Relaxed structures: amorphous Ga58Sn34Zn8 oxide

A learned potential made each cell by melting and quenching, and DFT then relaxed it at 0 K.

A cell of the glass, with its volume free (Ga22O62Sn13Zn3), relaxed in r2SCAN+rVV10:
100
Lattice="10.6961 0 0 0 10.6961 0 0 0 10.6961" pbc="T T T"
O 6.563 4.3 0.076
O 5.51 8.327 0.104
O 4.739 0.613 0.167
Sn 5.512 2.538 0.155
O 3.726 3.64 0.167
Sn 5.444 6.12 0.173
Ga 8.427 4.116 0.281
O 8.587 7.854 0.376
O 9.179 0.276 0.693
Ga 0.071 1.409 0.914
O 9.768 2.949 0.93
O 1.097 5.299 1.15
Ga 9.467 9.233 1.08
O 0.604 8.96 1.393
Sn 4.812 9.616 1.638
Ga 7.648 0.927 1.708
O 9.02 5.165 1.745
O 4.235 5.87 1.734
O 1.585 2.796 1.841
O 6.642 6.513 1.788
Sn 2.848 4.444 1.857
O 6.672 10.093 2.034
O 6.528 2.449 2.063
Ga 10.63 4.199 2.14
O 0.604 0.686 2.564
Sn 8.458 6.866 2.584
O 3.273 10.358 2.715
O 4.048 2.754 2.923
O 9.274 8.672 2.873
Sn 2.533 1.451 3.063
O 4.573 8.18 3.118
Ga 5.462 6.513 3.248
Ga 0.381 9.282 3.231
O 8.624 0.832 3.369
O 2.293 4.966 3.655
O 10.167 3.427 3.799
Sn 5.841 2.772 3.936
O 9.895 6.106 4.02
O 1.458 7.967 4.044
O 7.157 6.951 4.15
Sn 10.371 1.489 4.307
Ga 3.231 8.531 4.344
O 5.049 5.049 4.372
O 6.049 0.923 4.633
O 0.264 10.32 4.721
O 7.402 3.931 4.795
O 1.813 1.856 4.911
Ga 9.175 4.599 4.992
Sn 7.731 10.666 5.039
Ga 3.201 5.371 5.181
Ga 0.474 6.802 5.201
O 3.032 10.039 5.466
O 3.693 7.189 5.604
O 8.909 9.138 5.602
O 9.088 1.344 5.849
O 6.375 9.256 5.764
O 5.113 2.968 5.898
O 1.431 5.44 5.992
Sn 7.629 7.696 5.96
Ga 6.035 4.654 6.056
Zn 1.211 9.519 6.155
O 8.825 6.018 6.332
Zn 4.71 9.759 6.334
O 9.984 3.716 6.544
Ga 2.608 1.244 6.571
O 0.414 7.906 6.716
O 6.248 6.4 6.839
O 4.008 5.012 6.952
Ga 8.604 2.575 7.191
Ga 0.926 4.175 7.216
Ga 5.547 1.962 7.371
O 1.357 0.226 7.467
O 7.208 1.241 7.517
O 2.283 2.857 7.51
O 7.278 3.95 7.513
Ga 4.433 6.806 7.47
O 4.251 0.595 7.577
O 4.353 8.586 7.914
O 8.382 7.753 8.136
Sn 8.047 5.671 8.197
Ga 10.104 8.423 8.159
Ga 0.127 0.771 8.651
O 9.534 10.109 8.703
O 9.476 2.002 8.765
Sn 3.381 4.151 8.805
O 4.988 2.898 8.855
O 1.466 4.85 8.867
Ga 8.026 0.605 9.15
O 6.737 9.891 9.163
O 4.128 5.996 9.303
O 6.733 6.532 9.434
Sn 4.672 9.886 9.366
O 9.324 5.069 9.594
O 0.567 7.959 9.558
Ga 7.295 8.256 9.828
Zn 0.469 5.988 10.123
O 1.028 0.512 10.272
O 7.324 1.696 10.51
Ga 1.458 9.309 10.521
O 3.238 9.247 10.651

A cell of the glass, with its volume free (Ga22O62Sn13Zn3), relaxed in r2SCAN+rVV10:
100
Lattice="10.6499 0 0 0 10.6499 0 0 0 10.6499" pbc="T T T"
Ga 6.345 0.789 0.001
O 0.118 2.94 0.039
Ga 7.193 3.643 0.05
O 4.464 0.46 0.188
O 7.895 1.864 0.394
Zn 6.223 6.624 0.372
O 4.586 7.694 0.368
Ga 1.307 10.064 0.363
O 10.052 10.352 0.4
Sn 3.454 2.267 0.536
Ga 9.722 1.528 0.578
Sn 3.313 6.047 0.833
O 2.559 4.156 0.878
O 7.682 7.749 0.932
O 5.407 2.772 1.104
Sn 4.458 9.44 1.327
O 10.321 5.214 1.438
O 6.381 10.208 1.539
Ga 0.85 3.593 1.706
O 7.517 4.281 1.814
O 2.492 9.903 1.861
O 4.959 5.574 1.959
O 2.144 2.06 2.176
O 2.106 6.798 2.225
O 10.036 2.308 2.307
Ga 5.81 3.769 2.668
Ga 7.939 8.067 2.705
Ga 8.607 3.224 2.932
O 0.316 8.41 2.944
Ga 7.196 0.358 2.988
Sn 0.225 6.322 3.005
O 4.203 8.339 3.034
Ga 2.286 8.518 3.141
O 8.554 9.764 3.142
O 7.221 2.098 3.436
O 8.874 6.642 3.396
O 0.963 4.406 3.477
Ga 5.029 6.661 3.538
O 4.648 2.944 3.952
O 6.57 7.74 3.957
Ga 10.208 9.705 4.037
Sn 1.885 1.632 4.07
O 6.236 5.089 4.136
O 5.86 10.521 4.148
O 0.222 0.684 4.426
O 8.83 4.059 4.587
Ga 7.895 5.723 4.686
O 3.385 0.615 4.916
Ga 5.098 1.415 4.855
O 3.885 6.102 4.863
O 1.991 8.964 4.908
O 0.391 6.37 5.01
Ga 6.053 9.039 5.202
Zn 4.823 4.389 5.393
O 1.792 2.807 5.598
Sn 1.007 4.579 5.587
O 9.775 9.258 5.781
Zn 0.752 7.963 6.024
O 4.539 8.646 6.121
Ga 8.556 3.169 6.242
O 7.869 6.526 6.331
O 5.778 1.056 6.528
O 8.577 1.307 6.458
Ga 3.713 6.94 6.525
Sn 2.991 9.918 6.455
O 7.195 9.226 6.603
Ga 10.104 0.248 6.94
O 4.283 3.371 6.872
O 10.106 4.046 6.86
O 2.265 5.517 6.903
O 7.107 3.932 7.03
Ga 8.711 8.1 7.095
O 1.239 10.618 7.165
O 2.455 8.07 7.397
O 4.943 5.928 7.556
O 10.426 7.462 7.599
Sn 7.27 0.251 7.718
O 3.513 0.607 7.921
Ga 4.828 1.955 7.934
Sn 6.935 5.646 8.021
O 9.084 9.819 8.223
O 1.808 3.174 8.324
Sn 3.368 4.49 8.282
O 10.392 1.565 8.43
Ga 1.759 1.285 8.454
Sn 10.539 3.563 8.791
O 7.824 7.333 8.776
O 6.42 1.688 8.927
Sn 1.244 7.28 8.927
O 0.467 5.431 9.345
O 4.14 3.005 9.434
O 2.967 6.079 9.517
O 8.678 4.431 9.598
O 6.979 9.955 9.619
O 6.21 5.068 9.888
O 1.964 8.644 10.13
Sn 8.623 8.866 10.056
O 1.948 1.031 10.31
O 10.119 7.601 10.4
Ga 9.677 5.806 10.469

A cell of the glass, with its volume free (Ga22O62Sn13Zn3), relaxed in r2SCAN+rVV10:
100
Lattice="10.8278 0 0 0 10.8278 0 0 0 10.8278" pbc="T T T"
Ga 5.055 2.544 0.067
Ga 1.476 5.263 0.068
O 2.834 6.742 0.31
O 5.698 6.912 0.259
Ga 8.678 9.396 0.353
O 9.257 0.288 0.473
O 6.822 9.26 0.52
Ga 3.023 8.559 0.585
O 1.322 9.225 0.803
O 8.777 2.755 0.87
Ga 0.198 7.845 1.228
Ga 7.626 4.125 1.287
O 3.198 0.588 1.397
O 3.932 3.11 1.389
Ga 2.15 2.333 1.639
O 1.227 4.157 1.562
O 9.398 8.495 1.775
Ga 5.844 8.268 1.862
O 8.905 5.353 1.977
O 4.061 8.693 2.036
O 0.687 1.081 2.132
Sn 9.449 1.48 2.33
O 6.329 4.048 2.561
O 0.562 6.647 2.591
Ga 4.213 10.552 2.702
O 7.557 1.354 2.787
Zn 8.58 7.095 2.834
Sn 10.607 4.687 2.874
O 6.677 7.047 2.965
O 5.936 9.731 3.166
Sn 4.571 3.08 3.323
O 4.065 5.126 3.449
O 10.072 2.953 3.554
O 5.008 1.176 3.716
O 2.566 2.59 3.702
Sn 0.992 0.068 3.83
O 9.748 0.055 3.835
Sn 6.053 5.464 3.994
O 2.866 10.194 3.986
Sn 6.804 0.356 4.258
Ga 0.589 7.198 4.369
O 0.482 9.046 4.454
O 9.323 7.517 4.641
O 10.782 5.439 4.822
O 7.769 4.957 4.923
O 2.394 7.213 4.862
O 5.566 3.639 5.015
Ga 9.445 9.381 4.985
Ga 3.345 5.66 5.072
Ga 3.01 8.897 5.283
O 0.993 1.007 5.612
O 5.049 6.345 5.562
O 7.703 9.926 5.587
Sn 2.218 2.613 5.76
O 7.484 1.552 5.881
Ga 7.213 3.387 5.955
Sn 9.125 5.942 6.04
O 2.497 4.504 6.115
O 4.545 8.999 6.341
O 3.752 1.607 6.375
O 1.947 9.439 6.705
O 8.968 4.084 6.918
O 7.619 7.14 6.85
O 9.859 9.714 6.859
Ga 8.377 0.333 7.089
Sn 5.616 7.419 7.129
Ga 0.641 10.784 7.273
O 6.245 3.246 7.6
O 10.15 6.738 7.601
O 10.002 1.179 7.669
Ga 4.94 1.925 7.662
O 1.34 2.702 7.708
Zn 8.893 8.344 7.856
O 4.986 0.094 8.148
Sn 3.367 9.581 8.125
Sn 10.185 3.085 8.185
O 3.781 7.459 8.288
O 5.819 5.797 8.6
O 6.371 8.475 8.712
O 1.738 10.667 8.844
O 7.77 0.064 8.881
Ga 7.06 4.204 8.991
O 8.412 2.823 9.115
Ga 2.368 2.935 9.229
O 4.143 2.418 9.281
Ga 9.941 6.073 9.325
O 0.069 4.451 9.442
O 2.825 4.693 9.713
O 8.176 5.589 9.687
Sn 5.981 10.211 9.727
Sn 4.227 6.172 9.814
O 8.818 8.112 9.815
Ga 7.102 7.133 9.856
O 4.006 9.491 10.102
Ga 8.137 1.483 10.345
O 1.545 2.133 10.642
O 6.314 3.927 10.692
O 0.216 6.63 10.686
Zn 1.702 0.193 10.805
O 6.264 1.139 10.755

A cell of the glass, with its volume free (Ga22O62Sn13Zn3), relaxed in r2SCAN+rVV10:
100
Lattice="10.57 0 0 0 10.57 0 0 0 10.57" pbc="T T T"
Sn 7.667 9.192 0.027
O 3.867 3.347 0.087
O 4.357 8.03 0.115
Zn 10.008 7.087 0.194
O 9.081 3.347 0.383
O 1.099 2.124 0.536
O 4.214 0.721 0.722
Ga 7.238 5.815 0.768
Sn 8.025 1.75 0.981
Ga 3.691 4.955 1.041
O 6.765 7.623 0.964
O 1.846 9.587 0.968
Ga 0.37 4.163 1.16
O 9.205 8.62 1.208
O 6.918 0.046 1.388
Sn 2.941 2.161 1.441
O 10.327 5.925 1.714
Ga 5.095 7.639 1.847
O 2.191 4.093 1.938
O 9.674 0.856 2.041
Ga 5.243 0.42 2.233
O 4.404 5.939 2.436
O 7.496 5.389 2.54
O 4.35 9.253 2.485
Ga 2.315 9.026 2.624
Ga 9.48 9.69 2.661
O 4.503 2.233 2.787
O 2.139 7.143 2.767
O 10.249 3.512 2.862
O 1.973 1.136 2.988
O 7.59 2.366 2.963
Ga 0.235 1.797 3.133
Ga 8.493 3.99 3.234
Sn 0.176 6.974 3.371
O 0.474 9.02 3.358
O 5.994 7.795 3.69
Ga 3.005 5.877 3.871
O 5.712 0.247 4.025
O 8.998 7.568 4.213
O 8.503 10.219 4.161
Ga 4.925 9.162 4.402
O 2.889 9.415 4.412
Ga 4.458 2.797 4.535
Sn 7.245 6.509 4.519
O 1.022 5.646 4.595
Sn 7.302 1.182 4.791
Ga 2.144 0.512 4.863
O 3.623 4.386 4.876
O 8.42 4.847 4.887
O 0.475 1.443 4.996
O 6.093 2.714 5.398
O 3.671 6.871 5.389
O 3.382 1.717 5.613
Ga 8.535 9.154 5.68
O 8.562 2.379 5.853
O 6.093 5.429 5.851
Ga 7.328 3.946 6.175
O 4.708 9.298 6.235
O 7.462 7.739 6.291
Ga 4.17 5.35 6.444
Ga 0.6 5.772 6.401
O 1.022 7.789 6.41
Sn 2.893 8.439 6.406
O 7.203 10.52 6.449
O 2.078 10.312 6.646
Sn 10.431 2.35 6.657
O 9.645 9.926 6.971
O 10.33 4.225 7.107
O 2.21 5.373 7.303
O 9.72 6.629 7.401
Zn 6.065 9.063 7.509
Sn 3.184 1.171 7.557
O 7.716 4.462 7.963
Sn 10.507 8.462 8.014
Zn 8.158 0.488 8.089
O 1.396 1.964 8.064
Sn 7.84 6.567 8.079
O 4.725 5 8.18
O 4.797 2.115 8.315
O 3.31 7.801 8.288
O 9.437 2.094 8.442
O 6.146 7.408 8.597
Ga 1.706 5.636 9.042
O 3.723 10.423 8.957
Ga 9.277 4.063 9.118
O 8.69 8.313 9.063
O 0.938 9.9 9.095
O 6.547 10.163 9.16
Ga 4.626 6.618 9.334
Ga 5.287 3.66 9.433
O 0.914 7.371 9.488
Ga 5.246 0.85 9.716
Sn 0.242 1.087 9.679
O 0.43 4.553 9.837
Sn 2.684 8.898 9.917
O 8.525 5.828 9.976
O 8.905 0.389 10.148
O 6.494 2.289 10.245
O 3.038 5.927 10.219
O 5.664 5.232 10.553

A cell of the glass, with its volume free (Ga22O62Sn13Zn3), relaxed in r2SCAN+rVV10:
100
Lattice="10.6221 0 0 0 10.6221 0 0 0 10.6221" pbc="T T T"
Ga 0.306 6.407 0.193
O 7.922 9.527 0.326
O 4.963 9.573 0.283
Ga 0.951 1.453 0.352
Zn 5.778 2.751 0.388
O 9.103 6.798 0.737
O 1.583 3.154 0.822
O 6.318 6.976 0.924
Sn 3.187 4.363 1.003
Ga 3.608 0.062 1.138
Sn 4.401 7.697 1.133
Sn 0.887 9.168 1.066
O 8.416 1.083 1.532
O 2.857 8.885 1.485
O 1.812 0.427 1.58
Sn 9.058 2.974 1.763
O 4.607 3.22 1.946
O 7.204 3.597 1.881
O 3.462 6.132 1.935
O 0.646 7.262 1.975
Ga 8.239 9.92 2.181
O 10.152 4.652 2.265
O 10.117 9.763 2.442
O 4.45 0.572 2.716
Ga 9.506 6.751 2.741
O 0.015 2.031 2.836
Ga 6.662 7.009 2.827
O 5.206 8.246 2.986
O 8.091 8.237 2.982
O 2.555 4.077 3.066
Ga 0.8 3.686 3.186
O 5.462 5.582 3.463
O 8.002 5.831 3.476
Ga 0.227 0.351 3.63
Sn 4.129 2.373 3.643
O 7.082 10.574 3.602
Ga 5.345 9.919 3.685
Ga 3.652 5.498 3.773
Sn 6.882 4.235 3.864
Zn 1.287 7.882 4.012
O 1.562 9.814 4.17
O 8.454 2.99 4.436
O 5.949 2.501 4.52
O 10.159 7.328 4.453
O 2.659 1.6 4.689
Ga 7.587 1.273 4.814
O 2.751 6.751 4.758
Zn 8.867 8.655 4.947
O 9.44 0.232 5.004
O 0.583 3.682 5.034
O 3.798 3.977 5.205
O 4.599 10.117 5.356
Ga 2.649 10.414 5.536
Ga 9.529 3.726 5.846
O 6.487 5.044 5.856
O 7.227 8.263 5.986
Sn 2.082 2.943 6.215
O 7.033 0.561 6.444
O 9.169 5.395 6.518
O 1.36 1.009 6.653
Ga 5.097 3.9 6.662
Sn 3.131 7.041 6.681
O 2.441 8.961 6.688
Ga 5.926 9.585 6.68
Sn 10.022 0.517 7.013
O 9.166 2.38 7.03
Sn 7.413 6.472 6.967
O 4.842 7.967 7.228
O 3.693 2.458 7.321
O 10.404 9.279 7.311
O 1.044 4.086 7.526
O 4.049 5.362 7.472
O 1.36 6.906 7.672
O 6.276 3.196 7.849
Ga 10.322 6.103 7.814
Ga 7.358 1.778 7.934
O 5.062 10.565 8.231
O 8.845 7.255 8.28
Ga 1.238 8.786 8.29
O 8.648 0.482 8.531
Sn 3.384 1.083 8.729
O 6.665 6.028 8.814
O 6.539 8.743 8.944
Ga 4.438 8.822 8.921
Ga 4.884 5.662 9.12
O 2.702 9.791 9.149
O 1.548 1.869 9.196
Sn 0.865 3.782 9.501
O 10.118 5.225 9.46
O 4.048 7.202 9.796
O 6.896 1.475 9.951
Sn 7.727 7.464 10.05
O 0.739 8.052 10.006
Ga 6.408 10.306 9.969
O 4.622 4.247 10.218
Ga 8.903 0.688 10.353
O 1.891 5.372 10.365
O 10.611 10.551 10.434
O 4.05 1.449 10.549
O 9.881 2.541 10.532

A cell of the glass, with its volume free (Ga22O62Sn13Zn3), relaxed in r2SCAN+rVV10:
100
Lattice="10.7989 0 0 0 10.7989 0 0 0 10.7989" pbc="T T T"
O 2.401 2.382 0.083
Sn 6.612 3.641 0.068
O 1.819 7.503 0.115
Sn 0.859 1.06 0.391
Ga 2.314 4.312 0.546
O 6.452 5.698 0.54
O 7.271 1.804 0.644
O 0.486 4.437 0.6
O 10.725 9.986 0.77
Sn 8.766 9.443 0.91
O 6.739 9.739 0.912
O 8.564 4.159 1.05
O 3.593 5.8 1.272
O 3.898 8.964 1.316
O 5.198 3.417 1.549
O 9.126 7.62 1.497
Ga 7.619 6.633 1.675
Ga 2.821 7.414 1.687
O 0.237 1.567 2.227
Ga 7.53 1.319 2.398
O 2.583 3.868 2.387
Sn 5.515 9.412 2.438
O 8.769 10.758 2.515
Ga 4.579 2.029 2.684
Ga 4.287 4.729 2.659
O 5.821 0.659 2.811
O 2.954 1.188 2.828
Ga 9.041 4.113 2.816
O 6.523 7.702 2.849
O 7.888 5.522 3.207
Sn 1.483 2.617 3.411
O 2.174 7.436 3.378
O 1.092 9.819 3.382
Ga 10.397 0.099 3.518
O 8.24 2.585 3.59
O 10.697 3.996 3.647
O 4.795 3.371 3.971
O 4.739 6.037 4.006
Zn 2.777 10.466 4.032
O 4.437 9.367 4.126
Ga 0.544 8.293 4.377
Sn 6.668 6.322 4.586
O 9.792 9.464 4.643
O 10.361 6.778 4.801
O 10.728 1.553 4.866
O 2.143 5.093 4.903
Sn 3.121 6.758 5.062
O 2.442 2.457 5.175
Ga 9.097 2.499 5.277
Sn 0.232 5.048 5.376
O 6.849 10.586 5.399
Ga 4.07 3.272 5.631
O 7.017 8.014 5.58
Ga 8.312 9.401 5.632
Ga 5.528 9.202 5.682
O 1.755 8.122 5.857
O 2.262 0.008 5.983
O 9.25 4.253 5.96
O 6.784 5.026 6.043
O 4.304 7.769 6.326
Sn 1.32 1.66 6.69
O 8.306 1.703 6.662
O 5.344 2.43 6.661
Ga 6.364 0.942 6.85
O 3.822 4.68 6.836
O 0.821 3.704 6.916
Sn 3.005 9.287 6.979
O 4.835 10.224 7.085
O 9.013 6.97 7.412
O 8.69 9.755 7.369
Sn 8.149 5.105 7.578
O 0.133 0.64 7.853
Zn 5.369 4.04 7.876
Ga 2.317 4.325 7.905
O 1.679 6.251 7.873
O 2.7 2.345 8.094
Ga 10.73 6.672 8.198
Sn 9.029 0.776 8.378
O 6.388 5.563 8.515
O 7.019 0.888 8.578
O 9.988 5.062 8.723
Ga 8.668 8.5 8.688
O 2.519 8.738 8.792
O 10.495 8.192 9.182
O 8.001 3.63 9.264
Ga 2.806 6.8 9.394
Ga 3.717 1.892 9.611
O 5.141 3.099 9.59
O 2.88 4.916 9.631
Ga 6.093 6.79 9.825
O 4.479 7.644 9.764
O 7.565 7.815 9.935
O 8.714 10.177 9.858
O 4.575 0.278 10.016
O 10.156 1.879 10.077
Ga 3.738 9.462 10.244
Zn 6.508 0.334 10.304
Sn 9.808 3.85 10.285
Ga 0.889 9.001 10.292
O 2.047 10.492 10.378
